Relaxed surfaces of Sc4SSe3Cl4 (P2/c)

Miller indices refer to the conventional cell with roughly a = 12.9 Å, b = 7.5 Å, c = 6.5 Å, beta = 109.6°. A slab's termination, or an adsorbate's site, needn't be the most stable one. Unless it was free, the lattice is the bulk crystal's, which may come from another functional.

A (010) slab (16 Cl, 4 S, 16 Sc and 12 Se atoms), relaxed in r2SCAN+D4:
48
Lattice="6.468 0 0 -2.1228 12.1919 0 0 0 27.8444" pbc="T T F"
Cl 1.617 0 7.449
Cl 5.898 2.997 7.464
Cl 3.79 6.096 7.453
Cl 1.681 9.195 7.464
Sc 0.483 1.466 9.14
Sc 4.847 4.555 9.121
Sc 2.732 7.637 9.121
Sc 0.628 10.726 9.14
Se 2.669 3.021 9.318
Se 0.556 6.096 9.321
Se -1.557 9.171 9.318
S 4.851 0 9.452
S 1.617 0 10.936
Se 5.903 3.021 11.069
Se 3.79 6.096 11.066
Se 1.677 9.171 11.069
Sc 3.717 1.466 11.249
Sc 3.862 10.726 11.249
Sc 1.613 4.555 11.268
Sc -0.502 7.637 11.268
Cl 4.851 0 12.938
Cl 2.664 2.997 12.924
Cl 0.556 6.096 12.935
Cl -1.553 9.195 12.924
Cl 1.617 0 14.907
Cl 5.898 2.997 14.921
Cl 3.79 6.096 14.909
Cl 1.681 9.195 14.921
Sc 0.483 1.466 16.596
Sc 4.847 4.555 16.577
Sc 2.732 7.637 16.577
Sc 0.628 10.726 16.596
Se 2.669 3.021 16.775
Se 0.556 6.096 16.778
Se -1.557 9.171 16.775
S 4.851 0 16.908
S 1.617 0 18.393
Se 5.903 3.021 18.526
Se 3.79 6.096 18.523
Se 1.677 9.171 18.526
Sc 3.717 1.466 18.704
Sc 1.613 4.555 18.723
Sc -0.502 7.637 18.723
Sc 3.862 10.726 18.704
Cl 4.851 0 20.395
Cl 2.664 2.997 20.381
Cl 0.556 6.096 20.392
Cl -1.553 9.195 20.381
